Relaxed structures from a DFT study of interstitial H near the interface of ZrO2/SiO2 on Si(001)

They can include metastable forms and reference structures, such as a clean host or a free molecule. Learned potentials proposed many of the starting structures, and made any amorphous part.

A periodic cell (H5O130Si122Zr33, charge -1), relaxed in r2SCAN:
290
Lattice="10.8885 0 0 0 10.8885 0 1.0815 -0.3679 38.1182" pbc="T T T"
O 2.864 2.75 0.14
O 8.326 8.131 0.199
Si 4.043 3.874 0.298
Si 9.467 9.29 0.288
Si 1.605 1.751 0.434
Si 2.01 7.064 0.404
Si 4.109 9.399 0.429
Si 7.209 6.991 0.517
Si 7.521 1.818 0.589
Si 9.193 3.597 0.62
Si 2.838 0.069 1.625
Si 0.251 8.171 1.56
Si 8.492 0.041 1.736
Si 5.684 2.803 1.666
Si 3.042 5.48 1.739
Si 8.321 5.405 1.811
Si 5.641 8.216 1.759
Si 0.115 2.785 1.868
Si 4.281 1.399 2.989
Si 9.794 6.819 3.013
Si 1.54 9.553 3.015
Si 1.571 4.179 3.09
Si 4.354 6.824 3.147
Si 7.041 9.595 3.066
Si 9.796 1.315 3.211
Si 6.938 4.125 3.174
Si 5.638 0.052 4.401
Si 2.94 2.76 4.394
Si 2.922 8.211 4.403
Si 8.414 8.19 4.387
Si 0.269 -0.029 4.512
Si 8.36 2.727 4.456
Si 0.225 5.517 4.456
Si 5.657 5.488 4.552
Si 1.617 1.396 5.806
Si 6.989 1.388 5.802
Si 4.262 4.103 5.821
Si 9.742 4.119 5.786
Si 1.577 6.871 5.803
Si 7.069 6.86 5.822
Si 9.745 9.522 5.814
Si 4.293 9.568 5.78
Si 8.372 0.024 7.133
Si 0.229 2.764 7.143
Si 2.961 0.042 7.18
Si 5.645 2.754 7.165
Si 2.922 5.496 7.154
Si 8.398 5.468 7.179
Si 0.214 8.184 7.186
Si 5.673 8.218 7.152
Si 9.725 1.408 8.481
Si 1.58 4.138 8.517
Si 7.002 4.111 8.528
Si 4.309 6.835 8.508
Si 1.578 9.559 8.522
Si 7.036 9.572 8.523
Si 4.32 1.402 8.551
Si 9.753 6.819 8.55
Si 11.067 0.039 9.83
Si 5.704 0.052 9.894
Si 8.361 2.742 9.879
Si 2.97 2.81 9.876
Si 5.644 5.471 9.896
Si 11.109 5.461 9.905
Si 2.966 8.203 9.871
Si 8.37 8.184 9.883
Si 1.557 1.427 11.117
Si 9.702 4.109 11.234
Si 1.605 6.839 11.226
Si 4.363 9.559 11.223
Si 9.711 9.578 11.221
Si 7.033 1.397 11.312
Si 4.317 4.136 11.331
Si 6.992 6.835 11.254
Si 2.982 0.123 12.42
Si 11.081 2.707 12.509
Si 11.119 8.236 12.514
Si 8.374 5.509 12.609
Si 8.319 -0.058 12.67
Si 5.715 2.78 12.716
Si 2.91 5.502 12.663
Si 5.682 8.199 12.665
Si 1.688 9.614 13.738
Si 9.779 1.265 13.898
Si 1.418 4.152 13.87
Si 9.794 6.891 13.898
Si 4.276 1.361 13.955
Si 7.103 4.151 14.105
Si 4.246 6.906 14.056
Si 7.02 9.498 14.184
Si 2.586 2.558 15.072
Si 0.572 0.181 15.158
Si 8.768 2.84 15.233
Si 3.289 8.773 15.221
Si 5.092 10.423 15.238
Si 10.639 5.245 15.27
Si 5.865 5.795 15.336
Si 8.279 7.833 15.469
O 1.58 1.38 15.623
O 10.095 3.685 15.69
O 6.965 6.91 15.782
H 9.23 5.713 15.851
H 0.67 5.91 16.226
O 3.081 3.301 16.444
H 5.353 -0.049 16.649
O 8.139 2.116 16.57
O 11.199 10.246 16.567
O 2.494 8.656 16.694
O 5.144 5.408 16.755
O 8.924 8.073 16.987
Si 1.285 9.364 17.532
Si 7.879 2.709 18.045
Si 2.611 3.384 17.98
O 6.5 3.553 17.963
O 1.099 3.995 18.125
Si 5.331 4.652 18.153
O 10.053 5.933 18.208
Si 9.793 7.526 18.243
O 11.23 8.271 18.267
O 9.248 3.468 18.521
O 2.679 1.913 18.631
O 3.848 4.207 18.671
Si 10.533 4.473 18.706
O 1.97 10.266 18.698
O 7.492 1.528 19.061
O 5.938 5.583 19.344
Si 2.065 0.751 19.541
O 8.994 7.819 19.672
O 0.566 1.251 19.951
O 6.652 10.108 20.051
Si 7.549 0.561 20.329
O 10.775 4.622 20.299
O 9.132 0.226 20.548
Si 6.377 5.188 20.849
O 2.939 0.55 20.893
Si 10.41 1.005 21.131
O 7.827 4.541 21.13
Si 9.185 8.01 21.267
Zr 5.969 8.805 21.349
O 5.297 4.14 21.498
O 6.354 6.649 21.579
O 7.083 1.222 21.725
O 10.363 8.956 21.669
O 3.261 5.737 21.755
Zr 9.721 4.444 21.878
O 10.028 2.376 21.978
O 4.126 8.218 21.99
O 9.319 6.59 22.106
O 7.84 8.585 22.095
O 2.86 3.125 22.212
Si 3.906 4.341 22.26
O 1.532 7.643 22.262
O 11.102 0.273 22.411
Si 3.008 7.153 22.476
O 5.343 10.297 22.644
Zr 3.159 1.003 22.803
O 11.304 4.804 23.226
Zr 0.683 9.206 23.216
Zr 7.583 6.621 23.393
O 2.582 9.938 23.382
Zr 6.588 0.846 23.613
O 4.893 1.944 23.678
O 1.632 1.792 23.846
O 3.871 4.558 23.922
O 6.471 4.995 23.934
Zr 10.444 1.523 24.047
O 8.862 4.863 24.023
O 8.422 1.984 24.108
O 3.336 7.168 24.145
O 5.884 7.6 24.143
Zr 1.861 3.812 24.234
Zr 4.437 9.182 24.224
Zr 10.431 6.005 24.835
O 11.465 7.817 24.797
O 10.639 10.587 24.845
O 8.728 7.446 24.869
O 6.253 10.126 24.968
Zr 7.53 3.609 25.148
Zr 5.031 5.916 25.096
O 3.736 0.292 25.196
O 10.991 3.075 25.346
O 6.589 1.661 25.649
O 1.385 5.45 25.581
Zr 4.539 2.192 25.827
O 2.717 3.018 26.007
O 5.6 3.999 26.068
Zr 2.142 7.291 26.145
O 3.728 8.731 26.147
O 6.706 6.26 26.452
O 8.597 9.76 26.628
O 3.765 6 26.652
O 9.779 5.987 26.718
Zr 6.799 -0.234 26.862
Zr 8.299 7.582 26.881
Zr 10.518 10.397 26.921
O 1.48 0.773 27.006
O 1.297 9.116 27.016
Zr 3.045 10.447 27.033
O 8.008 3.736 27.058
O 9.933 1.45 27.155
Zr 0.945 2.726 27.25
O 4.726 0.875 27.482
O 6.476 8.823 27.699
Zr 6.507 4.899 28.033
O 9.988 7.958 28.13
O 1.875 6.84 28.204
O 7.284 1.114 28.33
O 10.405 3.921 28.339
O 2.258 3.744 28.464
Zr 8.909 2.473 28.561
O 4.909 3.656 28.611
Zr 3.366 5.453 28.654
O 8.031 6.183 28.694
Zr 9.97 5.873 28.894
O 5.216 6.382 29.01
O 2.827 9.644 29.018
O 10.621 10.335 29.04
Zr 0.852 8.517 29.14
Zr 5.612 1.854 29.369
O 0.872 1.873 29.536
O 7.307 3.451 29.572
Zr 5.782 8.324 29.555
O 5.417 10.495 29.848
O 3.715 1.492 30.042
O 11.046 6.972 30.287
Zr 2.334 2.953 30.378
O 9.242 1.85 30.474
O 2.859 5.105 30.544
O 7.401 8.215 30.561
Zr 3.591 10.346 30.7
Zr 10.887 0.481 30.779
O 9.558 4.649 30.923
O 4.438 8.474 31.096
O 0.98 9.38 31.06
O 5.847 2.489 31.431
Zr 7.923 3.242 31.59
O 1.95 0.887 31.801
O 1.051 3.677 31.878
Si 7.707 8.413 32.135
O 3.521 3.385 32.248
Si 10.578 4.509 32.158
O 7.071 4.949 32.256
Zr 11.174 7.902 32.345
O 9.173 7.867 32.41
O 9.87 0.061 32.485
O 2.42 7.218 32.457
O 7.441 9.957 32.517
Si 4.838 2.596 32.707
Zr 2.524 5.182 32.67
O 7.813 1.705 32.837
O 11.226 5.833 32.806
O 3.186 9.847 32.905
O 6.512 7.591 32.958
Si 8.398 0.238 33.133
O 4.262 1.119 33.089
Si 2.743 0.492 33.187
O 4.738 5.94 33.18
Zr 4.079 7.973 33.187
O 9.757 3.613 33.274
Si 6.385 5.94 33.298
O 5.45 3.315 34.039
O 11.2 8.739 34.146
O 1.92 0.795 34.507
O 2.412 5.215 34.633
O 7.202 5.831 34.703
O 8.253 0.066 34.755
Si 9.983 3.451 34.932
O 3.401 7.62 35.035
O 11.509 2.895 35.266
O 8.787 2.517 35.449
O 9.252 7.48 35.435
O 3.486 2.556 35.513
O 9.644 4.924 35.493
Si 1.956 1.968 35.64
Si 5.115 2.807 35.572
Si 10.744 8.157 35.577
O 6.197 1.577 35.722
Si 8.49 6.069 35.679
Si 2.422 6.462 35.664
Si 7.81 1.251 35.765
O 11.806 6.994 35.944
O 5.443 3.822 36.805
O 10.801 9.249 36.804
O 1.871 1.278 37.1
O 2.856 5.891 37.119
O 7.861 6.012 37.173
O 8.163 0.793 37.26
H 5.835 9.598 37.33
H 10.756 3.644 37.405
O 4.11 7.892 38.064

A periodic cell (H5O130Si122Zr33, net moment 1 μB), relaxed in r2SCAN:
290
Lattice="10.8885 0 0 0 10.8885 0 1.0815 -0.3679 38.1182" pbc="T T T"
O 2.869 2.742 0.164
O 8.331 8.124 0.226
Si 4.049 3.866 0.304
Si 9.473 9.281 0.296
Si 1.607 1.745 0.437
Si 2.014 7.056 0.404
Si 4.113 9.395 0.443
Si 7.212 6.982 0.523
Si 7.526 1.81 0.59
Si 9.197 3.591 0.63
Si 2.839 0.063 1.637
Si 0.255 8.159 1.572
Si 8.495 0.034 1.744
Si 5.688 2.792 1.676
Si 3.045 5.472 1.745
Si 8.321 5.396 1.824
Si 5.645 8.207 1.77
Si 0.117 2.775 1.877
Si 4.285 1.389 3.002
Si 9.797 6.806 3.028
Si 1.544 9.543 3.028
Si 1.576 4.168 3.097
Si 7.045 9.586 3.076
Si 9.798 1.308 3.222
Si 6.94 4.114 3.186
Si 4.355 6.815 3.157
Si 5.641 0.04 4.415
Si 2.942 2.75 4.405
Si 2.925 8.201 4.417
Si 8.416 8.179 4.399
Si 0.27 -0.04 4.523
Si 8.363 2.718 4.471
Si 0.229 5.501 4.47
Si 5.658 5.479 4.563
Si 1.62 1.385 5.82
Si 6.995 1.375 5.815
Si 4.264 4.093 5.833
Si 9.747 4.103 5.807
Si 7.069 6.849 5.836
Si 1.582 6.857 5.816
Si 9.747 9.511 5.828
Si 4.298 9.555 5.797
Si 2.964 0.032 7.195
Si 8.375 0.008 7.151
Si 0.227 2.74 7.168
Si 5.651 2.744 7.172
Si 2.924 5.484 7.171
Si 8.405 5.462 7.194
Si 0.216 8.171 7.198
Si 5.674 8.202 7.175
Si 9.729 1.373 8.516
Si 1.574 4.128 8.531
Si 7.013 4.097 8.535
Si 4.309 6.82 8.534
Si 1.582 9.542 8.534
Si 7.04 9.557 8.544
Si 4.328 1.396 8.56
Si 9.752 6.819 8.574
Si 5.707 0.042 9.907
Si 11.069 -0.011 9.87
Si 8.359 2.723 9.893
Si 2.972 2.802 9.879
Si 5.668 5.458 9.908
Si 11.104 5.455 9.924
Si 2.96 8.193 9.895
Si 8.378 8.184 9.924
Si 1.579 1.393 11.109
Si 9.697 4.09 11.245
Si 4.368 9.549 11.233
Si 7.043 1.375 11.331
Si 4.336 4.125 11.324
Si 1.588 6.835 11.255
Si 7 6.827 11.285
Si 9.718 9.544 11.311
Si 2.985 0.102 12.437
Si 11.08 2.664 12.472
Si 2.973 5.536 12.635
Si 8.38 5.484 12.638
Si 11.118 8.184 12.632
Si 8.339 -0.028 12.732
Si 5.689 2.73 12.717
Si 5.684 8.204 12.678
Si 1.553 4.054 13.739
Si 1.681 9.63 13.778
Si 4.285 1.32 13.983
Si 9.814 1.312 13.953
Si 9.749 6.83 14.011
Si 7.026 4.185 14.095
Si 4.213 6.972 14.077
Si 7.008 9.51 14.195
Si 2.628 2.528 15.108
Si 10.979 5.185 15.117
Si 0.572 0.191 15.196
Si 8.793 2.95 15.228
Si 5.791 5.833 15.334
Si 3.271 8.807 15.258
Si 5.099 10.414 15.293
Si 8.222 7.876 15.505
H 7.538 4.36 15.616
O 1.57 1.403 15.654
O 9.931 4.038 15.715
O 6.989 6.848 15.788
H 0.884 5.808 16.2
O 3.058 3.342 16.447
O 8.185 2.184 16.539
O 11.194 10.251 16.591
H 5.378 -0.038 16.692
O 2.48 8.646 16.719
O 5.115 5.403 16.753
O 8.884 8.113 16.998
Si 1.276 9.363 17.564
O 6.458 3.529 17.937
Si 7.86 2.721 18.037
Si 2.586 3.394 17.994
O 10.022 5.929 18.006
O 1.063 3.994 18.107
Si 5.311 4.649 18.159
Si 9.773 7.517 18.23
O 11.212 8.256 18.258
O 9.218 3.493 18.52
O 2.661 1.91 18.607
O 3.823 4.22 18.676
Si 10.495 4.514 18.666
O 1.965 10.265 18.717
O 7.484 1.507 19.009
O 5.949 5.575 19.328
Si 2.061 0.761 19.554
O 8.999 7.749 19.664
O 11.449 1.26 19.942
O 6.646 10.108 20.029
O 10.724 4.768 20.239
Si 7.536 0.566 20.307
O 9.123 0.249 20.515
Si 6.384 5.206 20.847
O 2.944 0.573 20.892
Si 10.393 1.025 21.119
O 7.834 4.562 21.12
Si 9.201 8.014 21.258
Zr 5.971 8.824 21.359
O 5.302 4.158 21.488
O 6.361 6.672 21.559
O 10.392 8.966 21.599
O 7.069 1.238 21.694
O 3.268 5.755 21.741
O 10.034 2.416 21.937
Zr 9.733 4.475 21.866
O 4.123 8.236 21.961
O 9.336 6.614 22.122
O 7.86 8.605 22.074
O 2.87 3.142 22.204
O 1.534 7.653 22.249
Si 3.912 4.361 22.256
O 11.055 0.285 22.405
Si 3.012 7.171 22.463
O 5.337 10.322 22.637
Zr 3.173 1.023 22.812
O 11.312 4.817 23.204
Zr 0.68 9.219 23.193
Zr 7.589 6.644 23.391
O 2.572 9.955 23.363
Zr 6.592 0.868 23.603
O 4.901 1.97 23.674
O 1.626 1.806 23.82
O 3.874 4.583 23.914
O 6.475 5.02 23.922
Zr 10.442 1.538 24.046
O 8.869 4.876 24
O 8.422 2.002 24.079
O 3.342 7.192 24.131
O 5.887 7.629 24.117
Zr 1.866 3.827 24.226
Zr 4.432 9.206 24.22
Zr 10.433 6.022 24.823
O 11.465 7.835 24.778
O 10.645 10.606 24.839
O 8.73 7.462 24.862
O 6.253 10.151 24.956
Zr 7.532 3.627 25.137
Zr 5.035 5.94 25.088
O 3.733 0.31 25.175
O 10.996 3.093 25.335
O 6.599 1.682 25.637
O 1.389 5.469 25.562
Zr 4.548 2.211 25.83
O 2.722 3.029 25.992
O 5.603 4.019 26.052
Zr 2.142 7.308 26.135
O 3.731 8.748 26.137
O 6.708 6.279 26.441
O 3.765 6.019 26.64
O 8.602 9.773 26.618
O 9.787 6.003 26.706
Zr 6.804 -0.223 26.855
Zr 8.304 7.597 26.879
Zr 10.522 10.412 26.915
O 1.485 0.789 26.999
O 8.011 3.752 27.045
O 1.3 9.129 27.007
Zr 3.046 10.463 27.028
O 9.937 1.466 27.145
Zr 0.948 2.741 27.245
O 4.731 0.882 27.469
O 6.485 8.836 27.693
Zr 6.511 4.913 28.023
O 9.992 7.97 28.126
O 1.875 6.851 28.193
O 7.287 1.129 28.32
O 10.408 3.936 28.332
O 2.265 3.755 28.454
Zr 8.912 2.486 28.554
O 4.917 3.66 28.592
Zr 3.367 5.468 28.645
O 8.036 6.196 28.683
Zr 9.975 5.886 28.889
O 5.219 6.392 28.998
O 2.83 9.659 29.009
O 10.627 10.348 29.032
Zr 0.856 8.53 29.135
Zr 5.618 1.866 29.366
O 0.876 1.887 29.53
O 7.312 3.465 29.566
Zr 5.789 8.335 29.551
O 5.421 10.505 29.839
O 3.721 1.504 30.036
O 11.051 6.985 30.284
Zr 2.34 2.965 30.373
O 9.244 1.86 30.466
O 2.866 5.117 30.535
O 7.405 8.221 30.56
Zr 3.596 10.356 30.693
Zr 10.892 0.494 30.774
O 9.564 4.658 30.924
O 4.443 8.485 31.092
O 0.986 9.392 31.055
O 5.855 2.498 31.428
Zr 7.93 3.254 31.586
O 1.956 0.9 31.797
O 1.06 3.691 31.875
Si 7.713 8.424 32.134
O 3.53 3.399 32.242
Si 10.586 4.521 32.158
O 7.079 4.957 32.262
Zr 11.179 7.915 32.342
O 9.179 7.881 32.411
O 9.878 0.071 32.481
O 2.427 7.23 32.456
O 7.447 9.969 32.513
Si 4.845 2.608 32.705
Zr 2.533 5.195 32.664
O 7.824 1.719 32.839
O 11.233 5.846 32.804
O 3.192 9.859 32.901
O 6.52 7.602 32.961
Si 8.406 0.249 33.128
O 4.266 1.133 33.09
Si 2.749 0.503 33.183
O 4.745 5.951 33.179
Zr 4.085 7.985 33.185
O 9.771 3.622 33.278
Si 6.392 5.952 33.3
O 5.453 3.322 34.042
O 11.207 8.741 34.153
O 1.927 0.804 34.507
O 2.419 5.219 34.63
O 7.206 5.84 34.709
O 8.264 0.073 34.752
Si 9.993 3.457 34.933
O 3.41 7.626 35.038
O 11.516 2.902 35.28
O 8.799 2.522 35.458
O 3.494 2.557 35.529
O 9.65 4.928 35.502
O 9.259 7.484 35.451
Si 1.964 1.972 35.642
Si 5.123 2.809 35.572
Si 10.753 8.157 35.581
O 6.208 1.582 35.725
Si 8.495 6.072 35.682
Si 2.432 6.466 35.661
Si 7.821 1.256 35.762
O 11.817 6.997 35.955
O 5.449 3.816 36.817
O 10.807 9.243 36.818
O 1.877 1.277 37.105
O 2.866 5.891 37.119
O 7.868 6.009 37.181
O 8.169 0.794 37.262
H 5.844 9.597 37.349
H 10.766 3.647 37.421
O 4.114 7.889 38.083

A periodic cell (H5O130Si122Zr33, charge +1), relaxed in r2SCAN:
290
Lattice="10.8885 0 0 0 10.8885 0 1.0815 -0.3679 38.1182" pbc="T T T"
O 2.857 2.743 0.175
O 8.316 8.127 0.238
Si 4.037 3.868 0.299
Si 9.46 9.282 0.293
Si 1.593 1.745 0.429
Si 2.001 7.051 0.397
Si 4.101 9.393 0.43
Si 7.2 6.981 0.517
Si 7.515 1.811 0.581
Si 9.185 3.591 0.621
Si 2.825 0.061 1.625
Si 0.242 8.156 1.563
Si 8.482 0.034 1.737
Si 5.676 2.791 1.666
Si 3.031 5.471 1.74
Si 8.309 5.393 1.816
Si 5.63 8.206 1.761
Si 0.102 2.773 1.87
Si 4.271 1.387 2.987
Si 9.784 6.803 3.015
Si 1.53 9.541 3.014
Si 1.561 4.167 3.086
Si 4.341 6.815 3.147
Si 7.031 9.584 3.064
Si 9.783 1.307 3.213
Si 6.925 4.112 3.174
Si 5.625 0.037 4.399
Si 2.927 2.746 4.389
Si 2.909 8.199 4.403
Si 8.401 8.175 4.384
Si 0.255 -0.044 4.509
Si 8.345 2.716 4.457
Si 0.213 5.498 4.458
Si 5.644 5.476 4.55
Si 1.604 1.381 5.803
Si 6.978 1.371 5.799
Si 4.248 4.089 5.816
Si 9.728 4.101 5.79
Si 7.055 6.845 5.82
Si 1.565 6.855 5.8
Si 9.733 9.505 5.811
Si 4.281 9.553 5.78
Si 8.358 0.002 7.13
Si 0.205 2.733 7.144
Si 2.945 0.025 7.177
Si 5.633 2.739 7.153
Si 2.907 5.479 7.15
Si 8.39 5.46 7.18
Si 5.657 8.198 7.152
Si 11.09 8.168 7.183
Si 4.309 1.388 8.537
Si 9.713 1.364 8.494
Si 1.547 4.125 8.5
Si 6.995 4.092 8.513
Si 4.289 6.819 8.509
Si 1.565 9.537 8.521
Si 7.023 9.551 8.521
Si 9.739 6.817 8.558
Si 2.933 2.788 9.838
Si 5.686 0.028 9.881
Si 11.048 -0.016 9.857
Si 8.341 2.712 9.864
Si 5.646 5.456 9.877
Si 11.094 5.452 9.904
Si 2.945 8.188 9.878
Si 8.363 8.187 9.902
Si 1.561 1.382 11.097
Si 9.684 4.079 11.209
Si 1.574 6.833 11.241
Si 4.353 9.542 11.218
Si 7.021 1.363 11.296
Si 4.279 4.127 11.263
Si 6.98 6.827 11.251
Si 9.698 9.543 11.302
Si 2.965 0.086 12.427
Si 11.079 2.68 12.457
Si 5.6 2.7 12.624
Si 2.957 5.534 12.629
Si 8.373 5.481 12.591
Si 11.102 8.175 12.619
Si 8.291 -0.045 12.728
Si 5.678 8.198 12.664
Si 1.545 4.053 13.75
Si 1.684 9.598 13.776
Si 9.848 1.256 13.903
Si 6.795 4.276 13.883
Si 4.259 1.306 13.975
Si 9.735 6.817 13.998
Si 4.221 6.965 14.074
Si 6.993 9.481 14.21
H 7.628 3.348 14.85
Si 2.623 2.528 15.117
Si 10.98 5.203 15.126
Si 0.598 0.157 15.205
Si 3.274 8.795 15.278
Si 5.093 10.412 15.296
Si 9.041 2.744 15.431
Si 5.782 5.842 15.371
Si 8.24 7.849 15.52
O 1.543 1.415 15.644
O 9.898 4.069 15.749
O 7.057 6.757 15.801
H 0.88 5.824 16.209
O 3.059 3.338 16.449
O 11.211 10.246 16.605
H 5.37 -0.028 16.69
O 8.372 2.067 16.718
O 2.487 8.649 16.733
O 5.083 5.432 16.77
O 8.91 8.096 16.997
Si 1.29 9.365 17.598
O 6.592 3.617 17.767
Si 2.629 3.374 18.016
O 10.063 5.928 18.023
Si 7.922 2.763 18.142
O 1.122 4.015 18.148
Si 5.376 4.638 18.149
Si 9.787 7.513 18.254
O 11.223 8.257 18.273
O 2.676 1.881 18.595
O 9.288 3.516 18.603
O 3.915 4.141 18.674
Si 10.566 4.549 18.74
O 1.979 10.262 18.742
O 7.38 1.656 19.148
O 6.008 5.538 19.325
Si 2.086 0.758 19.589
O 8.995 7.752 19.665
O 0.593 1.276 19.968
O 6.643 10.153 20.048
O 10.794 4.832 20.294
O 9.136 0.308 20.441
Si 7.534 0.599 20.362
O 2.977 0.579 20.914
Si 6.412 5.221 20.869
Si 10.393 1.051 21.122
O 7.86 4.573 21.128
Si 9.211 8.034 21.262
Zr 5.975 8.863 21.395
O 5.321 4.182 21.502
O 6.384 6.701 21.544
O 10.415 8.982 21.562
O 3.282 5.77 21.74
O 7.131 1.215 21.783
O 10.038 2.444 21.932
Zr 9.752 4.498 21.903
O 4.127 8.254 21.935
O 9.345 6.639 22.129
O 7.879 8.638 22.079
O 2.9 3.15 22.217
O 1.542 7.669 22.245
Si 3.929 4.381 22.27
O 11.006 0.29 22.417
Si 3.021 7.19 22.458
O 5.322 10.356 22.671
Zr 3.206 1.039 22.848
O 11.331 4.838 23.221
Zr 0.681 9.229 23.19
Zr 7.602 6.678 23.404
O 2.567 9.97 23.37
Zr 6.602 0.871 23.676
O 4.925 1.998 23.717
O 1.627 1.814 23.81
O 3.88 4.613 23.922
O 6.49 5.053 23.92
O 8.884 4.895 24.001
Zr 10.445 1.545 24.066
O 8.432 2.025 24.113
O 3.352 7.219 24.127
O 5.892 7.661 24.101
Zr 1.88 3.835 24.24
Zr 4.424 9.226 24.244
Zr 10.443 6.036 24.844
O 11.475 7.845 24.777
O 8.741 7.48 24.875
O 10.652 10.614 24.851
O 6.251 10.152 24.996
Zr 7.54 3.65 25.145
Zr 5.046 5.965 25.089
O 3.736 0.328 25.179
O 11.009 3.107 25.343
O 1.4 5.48 25.578
O 6.613 1.69 25.683
Zr 4.563 2.229 25.874
O 2.73 3.037 25.998
O 5.612 4.04 26.041
Zr 2.148 7.32 26.144
O 3.736 8.761 26.153
O 6.716 6.29 26.44
O 3.775 6.034 26.641
O 8.603 9.784 26.638
O 9.792 6.011 26.72
Zr 6.8 -0.224 26.9
Zr 8.307 7.609 26.898
Zr 10.522 10.425 26.928
O 1.486 0.801 27.004
O 1.298 9.137 27.014
Zr 3.041 10.473 27.042
O 8.018 3.765 27.052
O 9.939 1.481 27.151
Zr 0.947 2.752 27.256
O 4.736 0.871 27.486
O 6.496 8.823 27.713
Zr 6.513 4.92 28.025
O 9.991 7.975 28.143
O 1.884 6.863 28.201
O 7.297 1.13 28.349
O 10.412 3.946 28.343
O 2.272 3.757 28.46
Zr 8.915 2.497 28.567
O 4.924 3.64 28.559
Zr 3.364 5.473 28.646
O 8.033 6.205 28.689
Zr 9.972 5.893 28.906
O 5.22 6.382 29.006
O 2.823 9.671 29.017
O 10.627 10.357 29.04
Zr 0.855 8.538 29.145
Zr 5.623 1.872 29.379
O 0.876 1.894 29.533
O 7.311 3.476 29.572
Zr 5.79 8.323 29.567
O 5.424 10.498 29.843
O 3.727 1.509 30.046
O 11.056 6.989 30.294
Zr 2.339 2.966 30.38
O 9.248 1.875 30.478
O 2.876 5.117 30.538
O 7.405 8.211 30.575
Zr 3.603 10.359 30.699
Zr 10.892 0.501 30.783
O 9.558 4.672 30.929
O 4.438 8.481 31.098
O 0.98 9.398 31.063
O 5.851 2.51 31.435
Zr 7.927 3.263 31.595
O 1.955 0.907 31.801
O 1.054 3.701 31.874
Si 7.709 8.426 32.147
Si 10.582 4.53 32.161
O 3.521 3.401 32.253
O 7.074 4.966 32.266
Zr 11.174 7.921 32.348
O 9.175 7.885 32.428
O 9.873 0.076 32.485
O 2.422 7.236 32.463
O 7.44 9.974 32.513
Si 4.84 2.614 32.709
Zr 2.528 5.201 32.664
O 7.817 1.724 32.845
O 11.228 5.852 32.813
O 3.192 9.864 32.905
O 6.513 7.608 32.974
Si 8.4 0.254 33.128
O 4.266 1.137 33.098
Si 2.748 0.508 33.185
O 4.737 5.955 33.184
Zr 4.08 7.989 33.192
O 9.764 3.627 33.278
Si 6.384 5.957 33.304
O 5.448 3.33 34.047
O 11.207 8.746 34.161
O 1.922 0.806 34.508
O 2.409 5.218 34.632
O 7.198 5.84 34.714
O 8.256 0.074 34.753
Si 9.985 3.46 34.931
O 3.402 7.626 35.047
O 11.508 2.905 35.283
O 8.793 2.525 35.463
O 3.487 2.56 35.537
O 9.645 4.929 35.506
O 9.253 7.485 35.459
Si 1.955 1.976 35.637
Si 5.115 2.813 35.571
Si 10.748 8.157 35.582
O 6.2 1.587 35.731
Si 8.489 6.072 35.68
Si 2.422 6.464 35.66
Si 7.812 1.258 35.757
O 11.81 7 35.968
O 5.438 3.82 36.82
O 10.796 9.246 36.821
O 1.864 1.28 37.104
O 2.856 5.882 37.119
O 7.86 6.007 37.18
O 8.158 0.791 37.26
H 5.833 9.595 37.339
H 10.762 3.653 37.417
O 4.099 7.887 38.083
